Relaxed structures from a DFT study of interstitial H at the inversion domain boundary of the type IDB* on (10-10) in ZnO (P63mc)

They can include metastable forms and reference structures, such as a clean host or a free molecule. Learned potentials proposed many of the starting structures, and made any amorphous part.

A guest at one site (HO144Zn144, charge +1), relaxed in r2SCAN:
289
Lattice="9.7068 0 0 0 10.4233 0 0 0 33.7427" pbc="T T T"
Zn 3.249 10.411 0.828
Zn 6.451 10.411 0.828
Zn 9.704 10.412 0.832
O 3.24 3.223 0.858
O 6.461 3.223 0.858
O 9.704 3.221 0.863
Zn 3.237 5.2 0.852
Zn 6.464 5.2 0.852
Zn 9.704 5.199 0.851
O 3.231 8.435 0.871
O 6.469 8.435 0.871
O 9.704 8.436 0.87
O 1.622 0.619 1.769
O 4.85 0.608 1.811
O 8.078 0.619 1.769
Zn 1.622 2.6 1.765
Zn 4.85 2.589 1.782
Zn 8.079 2.6 1.765
O 1.615 5.823 1.801
O 4.85 5.823 1.81
O 8.086 5.823 1.801
Zn 1.613 7.794 1.776
Zn 4.85 7.799 1.783
Zn 8.087 7.794 1.776
O 1.635 3.227 3.648
O 8.065 3.227 3.649
Zn 1.722 10.363 3.575
Zn 7.979 10.363 3.575
O 4.85 3.199 3.668
Zn 1.625 5.213 3.659
Zn 4.85 5.178 3.661
Zn 8.075 5.213 3.659
O 1.611 8.413 3.677
O 4.85 8.427 3.667
O 8.089 8.413 3.677
Zn 4.85 10.404 3.67
O 9.704 0.677 4.396
Zn 9.704 2.727 4.548
O 3.226 0.595 4.623
O 6.474 0.595 4.623
Zn 3.235 2.577 4.588
Zn 6.466 2.577 4.588
O 3.238 5.803 4.617
O 6.462 5.803 4.617
O 9.704 5.81 4.622
Zn 3.244 7.771 4.584
Zn 6.456 7.771 4.584
Zn 9.704 7.79 4.601
H 9.704 0.406 5.32
O 3.23 3.18 6.469
O 6.47 3.18 6.468
O 9.703 3.174 6.453
Zn 3.249 5.16 6.485
Zn 6.451 5.16 6.485
Zn 9.703 5.171 6.494
O 3.231 8.41 6.457
O 6.469 8.41 6.457
O 9.703 8.366 6.522
Zn 3.234 10.385 6.494
Zn 6.466 10.385 6.494
Zn 9.703 10.111 7.297
O 4.85 0.562 7.406
Zn 1.613 2.623 7.397
Zn 4.85 2.593 7.388
Zn 8.087 2.623 7.397
O 1.622 5.728 7.415
O 8.078 5.728 7.415
O 4.85 5.789 7.402
Zn 1.671 7.722 7.375
Zn 8.029 7.722 7.375
Zn 4.85 7.818 7.382
O 1.639 0.575 7.467
O 8.06 0.575 7.468
O 4.85 2.65 9.349
O 1.614 7.867 9.334
O 4.85 7.88 9.341
O 8.086 7.867 9.334
Zn 4.85 0.622 9.382
O 1.618 2.696 9.358
O 8.082 2.696 9.358
Zn 1.618 5.83 9.398
Zn 8.082 5.83 9.398
Zn 4.85 5.854 9.378
Zn 1.672 0.709 9.488
Zn 8.028 0.709 9.488
O 9.703 0.033 10.238
O 3.256 0.022 10.32
O 6.444 0.022 10.32
Zn 3.253 3.28 10.287
Zn 6.447 3.28 10.287
Zn 9.703 3.286 10.292
O 3.241 5.252 10.291
O 6.459 5.252 10.291
O 9.703 5.256 10.297
Zn 3.23 8.464 10.274
Zn 6.47 8.464 10.274
Zn 9.703 8.459 10.272
O 3.234 2.642 12.144
O 6.466 2.642 12.144
O 9.703 2.629 12.138
O 3.232 7.852 12.141
O 6.468 7.852 12.141
O 9.703 7.863 12.137
Zn 3.246 0.669 12.2
Zn 6.454 0.669 12.2
Zn 9.703 0.655 12.162
Zn 3.234 5.88 12.178
Zn 6.466 5.88 12.178
Zn 9.703 5.888 12.182
O 1.61 0.032 13.075
O 4.85 0.025 13.107
O 8.089 0.032 13.075
Zn 1.613 3.264 13.088
Zn 4.85 3.268 13.097
Zn 8.087 3.264 13.088
O 1.613 5.242 13.08
O 4.85 5.243 13.086
O 8.086 5.242 13.08
Zn 1.618 8.477 13.088
Zn 4.85 8.471 13.09
Zn 8.082 8.477 13.088
O 1.614 2.634 14.943
O 4.85 2.634 14.95
O 8.086 2.634 14.943
O 1.614 7.846 14.942
O 4.85 7.845 14.947
O 8.086 7.846 14.942
Zn 1.612 0.657 14.961
Zn 4.85 0.658 14.984
Zn 8.088 0.657 14.961
Zn 1.615 5.868 14.963
Zn 4.85 5.869 14.968
Zn 8.085 5.868 14.963
O 3.226 0.026 15.883
O 6.474 0.026 15.883
O 9.703 0.026 15.878
Zn 3.23 3.261 15.89
Zn 6.47 3.261 15.89
Zn 9.703 3.261 15.888
O 3.231 5.238 15.881
O 6.469 5.238 15.881
O 9.703 5.238 15.879
Zn 3.231 8.472 15.889
Zn 6.469 8.472 15.889
Zn 9.703 8.472 15.888
O 3.231 2.632 17.747
O 6.469 2.632 17.747
O 9.703 2.632 17.745
O 3.232 7.844 17.747
O 6.468 7.844 17.747
O 9.703 7.844 17.745
Zn 3.23 0.655 17.76
Zn 6.47 0.655 17.76
Zn 9.703 0.655 17.756
Zn 3.232 5.867 17.758
Zn 6.468 5.867 17.758
Zn 9.703 5.867 17.756
O 1.613 0.027 18.68
O 4.85 0.028 18.678
O 8.087 0.027 18.68
Zn 1.614 3.262 18.685
Zn 4.85 3.262 18.684
Zn 8.086 3.262 18.685
O 1.614 5.239 18.679
O 4.85 5.239 18.679
O 8.086 5.239 18.679
Zn 1.614 8.473 18.685
Zn 4.85 8.474 18.684
Zn 8.086 8.473 18.685
O 1.614 2.637 20.547
O 4.85 2.637 20.547
O 8.086 2.637 20.547
O 1.614 7.848 20.547
O 4.85 7.849 20.547
O 8.086 7.848 20.547
Zn 1.614 0.659 20.553
Zn 4.85 0.659 20.551
Zn 8.086 0.659 20.553
Zn 1.614 5.87 20.552
Zn 4.85 5.871 20.552
Zn 8.086 5.87 20.552
O 3.232 0.034 21.476
O 6.468 0.034 21.476
O 9.703 0.034 21.478
Zn 3.232 3.272 21.473
Zn 6.468 3.272 21.473
Zn 9.703 3.272 21.474
O 3.232 5.246 21.477
O 6.468 5.246 21.477
O 9.703 5.246 21.478
Zn 3.232 8.483 21.474
Zn 6.468 8.483 21.474
Zn 9.703 8.483 21.474
O 3.232 2.641 23.343
O 6.468 2.641 23.343
O 9.703 2.641 23.344
O 3.232 7.852 23.344
O 6.468 7.852 23.344
O 9.703 7.852 23.344
Zn 3.232 0.662 23.352
Zn 6.468 0.662 23.352
Zn 9.703 0.662 23.353
Zn 3.232 5.873 23.353
Zn 6.468 5.873 23.353
Zn 9.703 5.873 23.353
O 1.615 0.06 24.262
O 4.85 0.06 24.261
O 8.086 0.06 24.262
Zn 1.615 3.245 24.251
Zn 4.85 3.245 24.25
Zn 8.086 3.245 24.251
O 1.615 5.273 24.263
O 4.85 5.273 24.263
O 8.086 5.273 24.263
Zn 1.615 8.455 24.251
Zn 4.85 8.455 24.251
Zn 8.086 8.455 24.251
Zn 1.614 0.032 26.225
Zn 4.85 0.032 26.225
Zn 8.086 0.032 26.225
O 1.614 3.215 26.221
O 4.85 3.215 26.221
O 8.086 3.215 26.221
Zn 1.614 5.244 26.227
Zn 4.85 5.243 26.227
Zn 8.086 5.244 26.227
O 1.614 8.426 26.222
O 4.85 8.426 26.222
O 8.086 8.426 26.222
O 3.232 0.633 27.138
O 6.468 0.633 27.138
O 9.704 0.633 27.14
Zn 3.232 2.612 27.122
Zn 6.468 2.612 27.122
Zn 9.704 2.612 27.124
O 3.232 5.844 27.143
O 6.468 5.844 27.143
O 9.704 5.844 27.144
Zn 3.232 7.823 27.125
Zn 6.468 7.823 27.125
Zn 9.704 7.824 27.125
O 3.231 3.234 29.006
O 6.469 3.234 29.006
O 9.704 3.234 29.008
Zn 3.232 5.208 29.005
Zn 6.468 5.208 29.005
Zn 9.704 5.208 29.006
O 3.232 8.445 29.01
O 6.468 8.445 29.01
O 9.704 8.445 29.011
Zn 3.231 10.418 28.999
Zn 6.469 10.418 28.999
Zn 9.704 10.419 29.001
O 1.615 0.628 29.934
O 4.85 0.629 29.929
O 8.085 0.628 29.934
Zn 1.615 2.606 29.924
Zn 4.85 2.607 29.92
Zn 8.086 2.606 29.924
O 1.615 5.84 29.941
O 4.85 5.84 29.939
O 8.086 5.84 29.941
Zn 1.615 7.817 29.928
Zn 4.85 7.817 29.927
Zn 8.086 7.817 29.928
O 1.615 3.232 31.806
O 4.85 3.233 31.8
O 8.085 3.232 31.806
Zn 1.615 5.209 31.797
Zn 4.85 5.21 31.795
Zn 8.085 5.209 31.797
O 1.615 8.442 31.811
O 4.85 8.441 31.81
O 8.085 8.442 31.811
Zn 1.616 10.419 31.788
Zn 4.85 10.417 31.779
Zn 8.085 10.419 31.788
O 3.237 0.625 32.728
O 6.464 0.625 32.728
O 9.704 0.624 32.73
Zn 3.235 2.603 32.716
Zn 6.465 2.603 32.716
Zn 9.704 2.602 32.718
O 3.233 5.834 32.744
O 6.468 5.834 32.744
O 9.704 5.835 32.743
Zn 3.232 7.811 32.726
Zn 6.468 7.811 32.726
Zn 9.704 7.811 32.724

A guest at one site (HO144Zn144, charge +1), relaxed in r2SCAN:
289
Lattice="9.7068 0 0 0 10.4233 0 0 0 33.7427" pbc="T T T"
Zn 0 10.374 0.835
Zn 3.239 10.395 0.841
Zn 6.468 10.395 0.841
O 0 3.183 0.879
O 3.242 3.198 0.866
O 6.465 3.198 0.866
Zn 0 5.163 0.854
Zn 3.243 5.177 0.853
Zn 6.463 5.177 0.853
O 0 8.405 0.873
O 3.234 8.418 0.874
O 6.473 8.418 0.874
O 1.612 0.588 1.818
O 4.853 0.586 1.81
O 8.094 0.588 1.818
Zn 1.634 2.583 1.786
Zn 4.853 2.566 1.789
Zn 8.073 2.583 1.786
O 1.618 5.79 1.8
O 4.853 5.806 1.809
O 8.088 5.789 1.8
Zn 1.62 7.758 1.769
Zn 4.853 7.783 1.789
Zn 8.087 7.757 1.769
H -0.001 0.973 3.29
Zn 1.81 10.277 3.631
Zn 7.897 10.276 3.631
O 1.625 3.209 3.67
O 4.853 3.185 3.668
O 8.082 3.209 3.67
Zn 1.631 5.195 3.665
Zn 4.853 5.16 3.662
Zn 8.076 5.195 3.665
O 1.631 8.356 3.674
O 4.853 8.414 3.671
O 8.076 8.356 3.674
Zn 4.853 10.391 3.669
O 0 0.705 4.23
O 3.259 0.603 4.64
O 6.448 0.603 4.639
Zn 3.238 2.584 4.604
Zn 6.469 2.584 4.604
Zn 0 2.753 4.644
O 0 5.785 4.619
O 3.245 5.784 4.618
O 6.461 5.784 4.618
Zn 3.263 7.744 4.611
Zn 6.443 7.744 4.611
Zn 0 7.758 4.589
O 0 3.215 6.509
O 3.24 3.209 6.473
O 6.467 3.209 6.473
Zn 0 5.211 6.516
Zn 3.247 5.188 6.503
Zn 6.46 5.188 6.503
O 0 8.423 6.459
O 3.237 8.424 6.464
O 6.47 8.424 6.464
Zn 3.255 10.398 6.516
Zn 6.451 10.398 6.516
Zn 0 10.308 6.814
O 1.633 0.611 7.405
O 4.853 0.591 7.426
O 8.074 0.611 7.405
Zn 4.853 2.622 7.406
Zn 1.636 2.653 7.418
Zn 8.071 2.653 7.418
O 1.624 5.789 7.411
O 4.853 5.806 7.411
O 8.083 5.789 7.411
Zn 1.64 7.799 7.387
Zn 4.853 7.832 7.401
Zn 8.067 7.799 7.387
O 1.616 7.889 9.341
O 8.091 7.889 9.341
Zn 4.853 0.649 9.404
Zn 1.636 0.672 9.422
Zn 8.07 0.672 9.422
O 1.621 2.681 9.366
O 4.853 2.674 9.362
O 8.086 2.681 9.366
Zn 1.62 5.859 9.396
Zn 4.853 5.86 9.391
Zn 8.087 5.859 9.396
O 4.853 7.888 9.354
O 0 0.046 10.265
O 3.239 0.039 10.296
O 6.468 0.039 10.296
Zn 0 3.285 10.292
Zn 3.244 3.284 10.295
Zn 6.463 3.284 10.295
O 0 5.26 10.287
O 3.237 5.259 10.29
O 6.47 5.259 10.29
Zn 0 8.485 10.277
Zn 3.234 8.482 10.28
Zn 6.473 8.482 10.28
O 0 2.646 12.146
O 0 7.865 12.138
O 3.234 7.862 12.143
O 6.472 7.862 12.143
Zn 0 0.672 12.167
Zn 3.238 0.675 12.183
Zn 6.469 0.675 12.183
O 3.236 2.649 12.151
O 6.471 2.649 12.151
Zn 0 5.891 12.175
Zn 3.236 5.888 12.177
Zn 6.471 5.888 12.177
O 1.615 0.039 13.079
O 4.853 0.037 13.087
O 8.092 0.039 13.078
Zn 1.616 3.273 13.094
Zn 4.853 3.274 13.098
Zn 8.09 3.273 13.094
O 1.616 5.251 13.081
O 4.853 5.251 13.083
O 8.09 5.251 13.081
Zn 1.617 8.484 13.09
Zn 4.853 8.482 13.09
Zn 8.089 8.484 13.09
O 1.617 2.64 14.948
O 8.089 2.64 14.948
O 1.617 7.852 14.945
O 4.853 7.852 14.946
O 8.089 7.852 14.945
Zn 1.616 0.663 14.962
Zn 4.853 0.663 14.968
Zn 8.09 0.663 14.962
O 4.853 2.639 14.951
Zn 1.617 5.874 14.963
Zn 4.853 5.875 14.965
Zn 8.089 5.874 14.963
O 0 0.031 15.881
O 3.233 0.031 15.881
O 6.473 0.031 15.881
Zn 0 3.266 15.892
Zn 3.234 3.266 15.892
Zn 6.472 3.266 15.892
O 0 5.244 15.881
O 3.235 5.244 15.881
O 6.472 5.244 15.881
Zn 0 8.477 15.89
Zn 3.235 8.477 15.889
Zn 6.472 8.477 15.889
O 0 2.636 17.75
O 3.235 2.636 17.75
O 6.471 2.636 17.75
O 0 7.847 17.748
O 3.235 7.848 17.748
O 6.471 7.848 17.748
Zn 0 0.658 17.757
Zn 3.235 0.658 17.757
Zn 6.472 0.658 17.757
Zn 0 5.87 17.757
Zn 3.235 5.87 17.757
Zn 6.471 5.87 17.757
O 1.617 0.03 18.681
O 4.853 0.03 18.68
O 8.089 0.03 18.681
Zn 1.617 3.264 18.686
Zn 4.853 3.264 18.686
Zn 8.089 3.264 18.686
O 1.617 5.242 18.681
O 4.853 5.242 18.681
O 8.089 5.242 18.681
Zn 1.618 8.476 18.685
Zn 4.853 8.476 18.685
Zn 8.089 8.476 18.685
O 4.853 2.637 20.55
O 1.618 7.849 20.55
O 4.853 7.849 20.549
O 8.089 7.849 20.55
Zn 1.617 0.659 20.553
Zn 4.853 0.659 20.552
Zn 8.089 0.659 20.553
O 1.618 2.637 20.55
O 8.089 2.637 20.55
Zn 1.618 5.871 20.553
Zn 4.853 5.871 20.553
Zn 8.089 5.871 20.553
O 0 0.034 21.48
O 3.236 0.034 21.48
O 6.471 0.034 21.48
Zn 0 3.271 21.475
Zn 3.236 3.271 21.475
Zn 6.471 3.271 21.475
O 0 5.246 21.481
O 3.235 5.246 21.481
O 6.471 5.246 21.481
Zn 0 8.483 21.475
Zn 3.235 8.483 21.475
Zn 6.471 8.483 21.475
O 0 2.639 23.347
O 3.235 2.639 23.347
O 6.471 2.639 23.347
O 0 7.851 23.347
O 3.235 7.851 23.346
O 6.471 7.851 23.346
Zn 0 0.659 23.355
Zn 3.235 0.659 23.355
Zn 6.471 0.659 23.355
Zn 0 5.871 23.355
Zn 3.235 5.871 23.355
Zn 6.471 5.871 23.355
O 1.618 0.058 24.267
O 4.853 0.058 24.267
O 8.089 0.058 24.267
Zn 1.618 3.242 24.253
Zn 4.853 3.242 24.253
Zn 8.089 3.242 24.253
O 1.618 5.27 24.268
O 4.853 5.27 24.268
O 8.089 5.27 24.268
Zn 1.618 8.453 24.253
Zn 4.853 8.453 24.253
Zn 8.089 8.453 24.253
Zn 1.618 0.025 26.229
Zn 4.853 0.026 26.229
Zn 8.089 0.025 26.229
O 1.617 3.208 26.225
O 4.853 3.209 26.226
O 8.089 3.208 26.225
Zn 1.617 5.237 26.23
Zn 4.853 5.237 26.23
Zn 8.089 5.237 26.23
O 1.618 8.42 26.226
O 4.853 8.42 26.226
O 8.089 8.42 26.226
O 0 0.624 27.147
O 3.235 0.624 27.147
O 6.471 0.624 27.147
Zn 0 2.604 27.126
Zn 3.235 2.604 27.125
Zn 6.471 2.604 27.125
O 0 5.836 27.149
O 3.235 5.836 27.148
O 6.471 5.836 27.148
Zn 0 7.815 27.127
Zn 3.235 7.816 27.126
Zn 6.471 7.816 27.126
O 0 3.221 29.013
O 3.234 3.221 29.013
O 6.472 3.221 29.013
Zn 0 5.195 29.008
Zn 3.235 5.195 29.007
Zn 6.472 5.195 29.007
O 0 8.432 29.015
O 3.235 8.432 29.015
O 6.471 8.432 29.015
Zn 0 10.406 29.005
Zn 3.235 10.406 29.005
Zn 6.471 10.406 29.005
O 1.617 0.613 29.943
O 4.853 0.614 29.942
O 8.089 0.613 29.943
Zn 1.617 2.592 29.929
Zn 4.853 2.592 29.925
Zn 8.09 2.592 29.929
O 1.618 5.824 29.946
O 4.853 5.825 29.944
O 8.089 5.824 29.946
Zn 1.618 7.802 29.93
Zn 4.853 7.803 29.929
Zn 8.089 7.802 29.93
O 1.616 3.211 31.814
O 4.853 3.214 31.809
O 8.091 3.211 31.814
Zn 1.619 5.188 31.799
Zn 4.853 5.192 31.797
Zn 8.088 5.188 31.799
O 1.617 8.422 31.816
O 4.853 8.425 31.815
O 8.089 8.422 31.816
Zn 1.618 10.399 31.793
Zn 4.853 10.401 31.792
Zn 8.089 10.399 31.792
O 0 0.6 32.744
O 3.235 0.604 32.741
O 6.472 0.604 32.741
Zn 0 2.579 32.729
Zn 3.237 2.583 32.721
Zn 6.47 2.583 32.721
O 0 5.808 32.75
O 3.236 5.815 32.747
O 6.47 5.815 32.747
Zn 0 7.784 32.724
Zn 3.237 7.792 32.729
Zn 6.47 7.792 32.729

A guest at one site (HO144Zn144, charge +1), relaxed in r2SCAN:
289
Lattice="9.7068 0 0 0 10.4233 0 0 0 33.7427" pbc="T T T"
O 3.266 3.206 0.833
O 6.435 3.206 0.833
O 9.704 3.175 0.872
Zn 3.243 5.187 0.853
Zn 6.458 5.187 0.853
Zn 9.704 5.16 0.853
O 3.229 8.401 0.875
O 6.472 8.401 0.875
O 9.704 8.396 0.877
Zn 3.236 10.375 0.856
Zn 6.466 10.375 0.856
Zn 9.704 10.37 0.861
Zn 1.672 2.562 1.692
Zn 8.029 2.562 1.693
O 1.612 0.588 1.821
O 4.85 0.577 1.81
O 8.089 0.588 1.821
Zn 4.851 2.552 1.786
O 1.612 5.769 1.81
O 4.85 5.802 1.813
O 8.089 5.769 1.81
Zn 1.615 7.745 1.779
Zn 8.086 7.745 1.78
Zn 4.85 7.779 1.799
O 1.623 3.178 3.628
O 8.08 3.178 3.63
O 4.851 3.181 3.661
Zn 1.609 5.177 3.679
Zn 4.851 5.162 3.668
Zn 8.093 5.178 3.679
O 1.622 8.341 3.67
O 8.079 8.341 3.67
O 4.85 8.398 3.678
Zn 1.676 10.291 3.654
Zn 8.025 10.291 3.654
Zn 4.85 10.374 3.674
Zn 9.705 2.255 3.924
O 9.704 0.484 4.564
O 3.23 0.582 4.608
O 6.471 0.582 4.608
Zn 3.239 2.551 4.588
Zn 6.462 2.551 4.588
O 3.231 5.777 4.609
O 6.47 5.777 4.609
Zn 3.248 7.751 4.613
Zn 6.453 7.751 4.613
Zn 9.704 7.766 4.608
O 9.704 5.768 4.651
H 9.698 3.25 5.731
O 3.231 3.225 6.443
O 6.468 3.226 6.444
Zn 3.239 5.213 6.5
Zn 6.461 5.213 6.5
O 3.24 8.436 6.466
O 6.46 8.435 6.466
O 9.704 8.423 6.477
Zn 3.24 10.411 6.498
Zn 6.46 10.411 6.498
Zn 9.703 10.411 6.498
Zn 9.704 5.421 6.585
O 9.702 3.343 6.691
O 1.611 0.607 7.398
O 4.85 0.616 7.399
O 8.09 0.606 7.399
Zn 4.85 2.642 7.386
O 1.654 5.848 7.437
O 4.85 5.806 7.412
O 8.046 5.848 7.437
Zn 4.85 7.838 7.403
Zn 1.635 7.887 7.423
Zn 8.066 7.887 7.423
Zn 1.715 2.611 7.455
Zn 7.983 2.611 7.457
O 4.85 2.694 9.343
Zn 1.613 0.635 9.398
Zn 8.088 0.635 9.399
Zn 4.85 0.664 9.382
O 1.619 2.67 9.383
O 8.081 2.67 9.384
Zn 1.625 5.89 9.42
Zn 4.85 5.862 9.393
Zn 8.075 5.89 9.42
O 1.617 7.915 9.373
O 4.85 7.89 9.358
O 8.084 7.915 9.373
O 3.239 0.055 10.285
O 6.461 0.055 10.285
O 9.704 0.052 10.294
Zn 3.242 3.285 10.301
Zn 6.458 3.285 10.301
Zn 9.704 3.29 10.295
O 3.237 5.262 10.299
O 6.464 5.263 10.3
O 9.704 5.269 10.286
Zn 3.245 8.499 10.297
Zn 6.456 8.499 10.297
Zn 9.704 8.497 10.305
Zn 3.234 0.682 12.175
Zn 6.466 0.682 12.175
Zn 9.704 0.688 12.181
O 3.236 2.655 12.156
O 6.464 2.655 12.156
O 9.704 2.661 12.153
Zn 3.236 5.896 12.185
Zn 6.465 5.896 12.185
Zn 9.704 5.891 12.181
O 3.234 7.87 12.155
O 6.467 7.87 12.155
O 9.704 7.865 12.16
O 1.616 0.047 13.083
O 4.85 0.046 13.086
O 8.085 0.047 13.083
Zn 1.617 3.28 13.098
Zn 4.85 3.28 13.105
Zn 8.084 3.28 13.098
O 1.616 5.257 13.087
O 4.85 5.257 13.093
O 8.085 5.257 13.087
Zn 1.616 8.492 13.1
Zn 4.85 8.492 13.103
Zn 8.085 8.492 13.1
Zn 1.615 0.669 14.966
Zn 4.85 0.669 14.968
Zn 8.085 0.669 14.966
O 1.615 2.646 14.953
O 4.85 2.645 14.958
O 8.086 2.646 14.953
Zn 1.615 5.881 14.968
Zn 4.85 5.881 14.973
Zn 8.086 5.881 14.968
O 1.615 7.858 14.954
O 4.85 7.858 14.957
O 8.086 7.858 14.954
O 3.232 0.038 15.885
O 6.469 0.038 15.885
O 9.704 0.038 15.883
Zn 3.231 3.272 15.897
Zn 6.469 3.272 15.897
Zn 9.704 3.272 15.894
O 3.231 5.249 15.887
O 6.469 5.249 15.887
O 9.704 5.249 15.885
Zn 3.232 8.484 15.897
Zn 6.469 8.484 15.897
Zn 9.704 8.484 15.895
Zn 3.232 0.664 17.761
Zn 6.468 0.664 17.761
Zn 9.704 0.664 17.759
O 3.232 2.641 17.755
O 6.469 2.641 17.755
O 9.704 2.641 17.753
Zn 3.232 5.876 17.762
Zn 6.469 5.876 17.762
Zn 9.704 5.876 17.76
O 3.232 7.853 17.755
O 6.468 7.853 17.755
O 9.704 7.853 17.754
O 1.614 0.035 18.685
O 4.85 0.035 18.685
O 8.086 0.035 18.685
Zn 1.614 3.27 18.689
Zn 4.85 3.27 18.689
Zn 8.087 3.27 18.689
O 1.614 5.247 18.685
O 4.85 5.247 18.685
O 8.087 5.247 18.685
Zn 1.614 8.482 18.69
Zn 4.85 8.482 18.69
Zn 8.086 8.482 18.69
Zn 1.615 0.664 20.556
Zn 4.85 0.664 20.556
Zn 8.086 0.664 20.556
O 1.615 2.642 20.553
O 4.85 2.642 20.553
O 8.086 2.642 20.553
Zn 1.615 5.876 20.556
Zn 4.85 5.876 20.556
Zn 8.086 5.876 20.556
O 1.615 7.854 20.554
O 4.85 7.854 20.554
O 8.086 7.854 20.554
O 3.232 0.038 21.484
O 6.468 0.039 21.484
O 9.704 0.038 21.484
Zn 3.232 3.276 21.476
Zn 6.468 3.276 21.476
Zn 9.704 3.276 21.476
O 3.232 5.25 21.483
O 6.468 5.25 21.483
O 9.704 5.25 21.483
Zn 3.232 8.488 21.478
Zn 6.468 8.488 21.478
Zn 9.704 8.488 21.478
O 3.232 2.642 23.348
O 6.468 2.642 23.348
O 9.704 2.642 23.347
O 3.233 7.855 23.35
O 6.468 7.855 23.35
O 9.704 7.855 23.349
Zn 3.232 0.663 23.358
Zn 6.468 0.663 23.358
Zn 9.704 0.663 23.358
Zn 3.233 5.875 23.357
Zn 6.468 5.875 23.357
Zn 9.704 5.875 23.357
O 1.615 0.061 24.271
O 4.85 0.061 24.271
O 8.086 0.061 24.271
Zn 1.614 3.246 24.251
Zn 4.85 3.246 24.251
Zn 8.086 3.246 24.251
O 1.615 5.273 24.269
O 4.85 5.273 24.269
O 8.086 5.273 24.269
Zn 1.615 8.457 24.255
Zn 4.85 8.457 24.255
Zn 8.086 8.457 24.255
Zn 1.614 0.026 26.232
Zn 4.85 0.026 26.233
Zn 8.086 0.026 26.232
O 1.613 3.209 26.223
O 4.85 3.209 26.224
O 8.087 3.209 26.223
Zn 1.614 5.238 26.23
Zn 4.85 5.238 26.23
Zn 8.086 5.238 26.23
O 1.614 8.421 26.228
O 4.85 8.421 26.228
O 8.086 8.421 26.228
Zn 3.231 2.603 27.119
Zn 6.47 2.603 27.119
Zn 9.704 2.603 27.123
O 3.232 5.836 27.148
O 6.469 5.836 27.148
O 9.704 5.836 27.15
Zn 3.232 7.815 27.127
Zn 6.468 7.815 27.127
Zn 9.704 7.815 27.127
O 3.232 0.623 27.151
O 6.468 0.623 27.151
O 9.704 0.623 27.152
O 3.229 3.219 29.007
O 6.472 3.219 29.007
O 9.704 3.219 29.012
Zn 3.232 5.194 29.006
Zn 6.469 5.194 29.006
Zn 9.704 5.193 29.007
O 3.231 8.43 29.016
O 6.469 8.43 29.016
O 9.704 8.43 29.017
Zn 3.231 10.403 29.009
Zn 6.47 10.403 29.009
Zn 9.704 10.403 29.01
O 1.614 0.61 29.95
O 4.85 0.609 29.946
O 8.086 0.61 29.95
Zn 1.614 2.587 29.923
Zn 4.85 2.586 29.906
Zn 8.087 2.587 29.923
O 1.614 5.821 29.946
O 4.85 5.824 29.941
O 8.086 5.821 29.946
Zn 1.614 7.798 29.931
Zn 4.85 7.801 29.928
Zn 8.086 7.798 29.931
O 1.613 3.206 31.81
O 4.851 3.213 31.786
O 8.087 3.206 31.81
Zn 1.616 5.185 31.798
Zn 4.85 5.191 31.793
Zn 8.085 5.185 31.798
O 1.613 8.417 31.817
O 4.85 8.42 31.814
O 8.088 8.417 31.817
Zn 1.614 10.392 31.8
Zn 4.85 10.395 31.798
Zn 8.087 10.392 31.8
Zn 3.244 2.571 32.694
Zn 6.457 2.571 32.695
Zn 9.704 2.566 32.712
O 3.233 5.812 32.743
O 6.468 5.812 32.744
Zn 3.233 7.788 32.728
Zn 6.467 7.788 32.728
Zn 9.704 7.782 32.73
O 3.232 0.596 32.751
O 6.469 0.596 32.751
O 9.704 0.591 32.756
O 9.704 5.803 32.75
